Relaxed surfaces of ZnO (F-43m)

Miller indices refer to the conventional cell with roughly a = 4.6 Å. A slab's termination, or an adsorbate's site, needn't be the most stable one. Unless it was free, the lattice is the bulk crystal's, which may come from another functional.

A (110) slab (10 O and 10 Zn atoms), relaxed in r2SCAN:
20
Lattice="3.2237 0 0 0 4.5589 0 0 0 28.4465" pbc="T T F"
O 1.612 1.089 6.993
Zn 0 0.21 7.224
Zn 1.612 2.274 8.547
O 0 3.391 8.601
O 1.612 1.122 10.192
Zn 0 4.544 10.226
Zn 1.612 2.255 11.802
O 0 3.394 11.818
O 1.612 1.117 13.415
Zn 0 4.538 13.425
Zn 1.612 2.259 15.021
O 0 3.396 15.031
O 1.612 1.115 16.629
Zn 0 4.535 16.644
Zn 1.612 2.265 18.22
O 0 3.401 18.254
O 1.612 1.111 19.846
Zn 0 4.554 19.899
Zn 1.612 2.489 21.223
O 0 3.368 21.453
